Relaxed structures: Fm-3m Ag(111) on F-43m AlSb(111)B

9 cells of Ag(111) on 4 of AlSb(111)B, with [1-10] along [10-1]; the film is strained by +0.7% and +0.7% in the plane and −0.3% along its normal. The learned potential PET-MAD placed the film on the substrate, for up to three pairs of terminations. DFT then relaxed up to 6 Å on each side of the interface, with the rest of the substrate held and the rest of the film rigid, and the same atoms of each slab alone.

The interface (Ag45Al28Sb28), relaxed in r2SCAN+rVV10:
101
Lattice="8.7189 0 0 4.3594 7.5508 0 0 0 48" pbc="T T F"
Sb 2.45 3.615 7.25
Sb 4.366 0.295 7.252
Al 8.725 2.696 7.294
Sb 6.287 3.62 7.252
Al 6.704 6.192 7.291
Al 10.739 6.187 7.298
Sb 4.363 7.543 7.385
Al 4.37 0.004 9.938
Al 2.187 3.78 9.936
Al 6.548 3.781 9.936
Al 0.009 0.005 10.092
Sb 2.207 1.273 10.901
Sb 6.532 1.274 10.901
Sb 4.367 5.019 10.9
Sb 8.728 5.04 10.878
Al 2.18 1.258 13.555
Al 6.539 1.258 13.555
Al 4.359 5.034 13.555
Al 8.719 5.034 13.555
Sb 4.359 2.517 14.445
Sb 8.719 2.517 14.445
Sb 6.539 6.292 14.445
Sb 10.899 6.292 14.445
Al 4.359 2.517 17.115
Al 8.719 2.517 17.115
Al 6.539 6.292 17.115
Al 10.899 6.292 17.115
Sb 0 0 18.005
Sb 4.359 0 18.005
Sb 2.18 3.775 18.005
Sb 6.539 3.775 18.005
Al 0 0 20.674
Al 4.359 0 20.674
Al 2.18 3.775 20.674
Al 6.539 3.775 20.674
Sb 2.18 1.258 21.564
Sb 6.539 1.258 21.564
Sb 4.359 5.034 21.564
Sb 8.719 5.034 21.564
Al 2.18 1.258 24.234
Al 6.539 1.258 24.234
Al 4.359 5.034 24.234
Al 8.719 5.034 24.234
Sb 4.365 2.52 25.032
Sb 8.722 2.517 25.139
Sb 6.54 6.295 25.14
Sb 10.899 6.293 25.144
Al 4.342 2.509 27.651
Al 8.716 2.451 27.816
Al 6.48 6.326 27.817
Al 10.898 6.295 27.823
Sb 4.351 0.102 28.788
Sb 2.262 3.722 28.784
Sb 6.469 3.736 28.76
Sb 13.054 7.538 28.92
Al 8.735 5.044 29.592
Ag 8.684 1.64 31.413
Ag 2.879 1.657 31.433
Ag 5.775 1.652 31.408
Ag 4.323 4.167 31.407
Ag 5.767 6.692 31.414
Ag 11.588 6.685 31.421
Ag 7.185 4.142 31.497
Ag 10.184 4.125 31.524
Ag 8.67 6.749 31.527
Ag 1.443 0.827 33.763
Ag 4.341 0.841 33.798
Ag 7.233 0.822 33.766
Ag 2.903 3.331 33.796
Ag 5.773 3.327 33.793
Ag 8.694 3.312 33.778
Ag 4.334 5.845 33.766
Ag 7.22 5.864 33.779
Ag 10.168 5.864 33.792
Ag 1.452 2.51 36.105
Ag 4.358 2.51 36.105
Ag 7.264 2.51 36.105
Ag 2.905 5.027 36.105
Ag 5.811 5.027 36.105
Ag 8.717 5.027 36.105
Ag 4.358 7.544 36.105
Ag 7.264 7.544 36.105
Ag 10.17 7.544 36.105
Ag 2.906 1.667 38.444
Ag 5.812 1.667 38.444
Ag 8.718 1.667 38.444
Ag 4.359 4.184 38.444
Ag 7.265 4.184 38.444
Ag 10.172 4.184 38.444
Ag 5.812 6.701 38.444
Ag 8.718 6.701 38.444
Ag 11.625 6.701 38.444
Ag 1.453 0.831 40.79
Ag 4.359 0.831 40.79
Ag 7.265 0.831 40.79
Ag 2.906 3.348 40.79
Ag 5.812 3.348 40.79
Ag 8.719 3.348 40.79
Ag 4.359 5.865 40.79
Ag 7.265 5.865 40.79
Ag 10.172 5.865 40.79

The strained slab of Fm-3m Ag(111) alone (Ag45), relaxed in r2SCAN+rVV10:
45
Lattice="8.7189 0 0 4.3594 7.5508 0 0 0 22.4" pbc="T T F"
Ag 2.879 1.661 6.517
Ag 5.791 1.659 6.519
Ag 8.694 1.663 6.52
Ag 4.336 4.174 6.518
Ag 7.242 4.176 6.52
Ag 10.149 4.179 6.521
Ag 5.789 6.693 6.517
Ag 8.695 6.694 6.519
Ag 11.603 6.691 6.519
Ag 1.43 0.818 8.866
Ag 4.339 0.822 8.865
Ag 7.246 0.819 8.866
Ag 2.885 3.335 8.864
Ag 5.794 3.336 8.865
Ag 8.701 3.337 8.865
Ag 4.339 5.849 8.866
Ag 7.247 5.853 8.865
Ag 10.149 5.855 8.865
Ag 4.338 2.497 11.198
Ag 7.245 2.497 11.198
Ag 10.151 2.497 11.198
Ag 5.792 5.014 11.198
Ag 8.698 5.014 11.198
Ag 11.604 5.014 11.198
Ag 7.245 7.531 11.198
Ag 10.151 7.531 11.198
Ag 13.057 7.531 11.198
Ag 2.886 1.654 13.537
Ag 5.793 1.654 13.537
Ag 8.699 1.654 13.537
Ag 4.34 4.171 13.537
Ag 7.246 4.171 13.537
Ag 10.152 4.171 13.537
Ag 5.793 6.688 13.537
Ag 8.699 6.688 13.537
Ag 11.605 6.688 13.537
Ag 1.433 0.818 15.883
Ag 4.34 0.818 15.883
Ag 7.246 0.818 15.883
Ag 2.887 3.335 15.883
Ag 5.793 3.335 15.883
Ag 8.699 3.335 15.883
Ag 4.34 5.852 15.883
Ag 7.246 5.852 15.883
Ag 10.152 5.852 15.883

The interface (Ag45Al28Sb28), relaxed in r2SCAN+rVV10:
101
Lattice="8.7189 0 0 4.3594 7.5508 0 0 0 50.4" pbc="T T F"
Sb 10.893 6.286 7.576
Al 10.906 4.044 9.271
Al 8.959 7.416 9.272
Al 12.836 7.406 9.261
Sb 2.177 1.254 9.796
Al 6.551 3.777 10.203
Sb 6.549 1.226 10.492
Sb 4.338 5.048 10.494
Sb 8.759 5.053 10.496
Al 2.179 1.258 12.761
Al 6.539 1.267 13.129
Al 4.367 5.029 13.131
Al 8.71 5.029 13.133
Sb 4.359 2.517 13.911
Sb 8.719 2.517 13.911
Sb 6.539 6.292 13.911
Sb 10.899 6.292 13.911
Al 4.359 2.517 16.581
Al 8.719 2.517 16.581
Al 6.539 6.292 16.581
Al 10.899 6.292 16.581
Sb 0 0 17.471
Sb 4.359 0 17.471
Sb 2.18 3.775 17.471
Sb 6.539 3.775 17.471
Al 0 0 20.14
Al 4.359 0 20.14
Al 2.18 3.775 20.14
Al 6.539 3.775 20.14
Sb 2.18 1.258 21.03
Sb 6.539 1.258 21.03
Sb 4.359 5.034 21.03
Sb 8.719 5.034 21.03
Al 2.18 1.258 23.7
Al 6.539 1.258 23.7
Al 4.359 5.034 23.7
Al 8.719 5.034 23.7
Sb 4.359 2.517 24.59
Sb 8.719 2.517 24.59
Sb 6.539 6.292 24.59
Sb 10.899 6.292 24.59
Al 4.308 2.487 27.223
Al 8.753 2.49 27.232
Al 6.533 6.336 27.231
Al 10.898 6.292 27.383
Sb 6.529 3.77 27.899
Sb 4.299 0.028 28.234
Sb 2.173 3.709 28.234
Sb 0.055 0.032 28.273
Al 6.533 3.774 30.514
Al 0.353 0.203 31.019
Al 3.982 0.219 30.974
Al 2.18 3.335 30.974
Sb 6.527 1.206 31.179
Sb 4.304 5.05 31.179
Sb 8.76 5.056 31.195
Ag 2.17 1.25 32.582
Ag 6.535 3.769 33.366
Ag 4.999 1.239 33.512
Ag 8.052 1.257 33.517
Ag 3.577 3.703 33.511
Ag 9.462 3.71 33.529
Ag 5.118 6.339 33.516
Ag 7.948 6.333 33.53
Ag 10.879 6.276 33.466
Ag 0.763 0.436 35.775
Ag 3.612 0.432 35.793
Ag 6.537 0.402 35.803
Ag 2.184 2.905 35.792
Ag 5.108 2.944 35.802
Ag 7.983 2.939 35.812
Ag 6.541 5.436 35.812
Ag 3.621 5.453 35.803
Ag 9.464 5.459 35.81
Ag 3.653 2.104 38.125
Ag 6.56 2.104 38.125
Ag 9.466 2.104 38.125
Ag 5.106 4.621 38.125
Ag 8.013 4.621 38.125
Ag 10.919 4.621 38.125
Ag 6.56 7.138 38.125
Ag 9.466 7.138 38.125
Ag 12.372 7.138 38.125
Ag 2.201 1.261 40.464
Ag 5.108 1.261 40.464
Ag 8.014 1.261 40.464
Ag 3.654 3.778 40.464
Ag 6.561 3.778 40.464
Ag 9.467 3.778 40.464
Ag 5.108 6.295 40.464
Ag 8.014 6.295 40.464
Ag 10.92 6.295 40.464
Ag 0.748 0.425 42.81
Ag 3.655 0.425 42.81
Ag 6.561 0.425 42.81
Ag 2.201 2.942 42.81
Ag 5.108 2.942 42.81
Ag 8.014 2.942 42.81
Ag 3.655 5.459 42.81
Ag 6.561 5.459 42.81
Ag 9.467 5.459 42.81
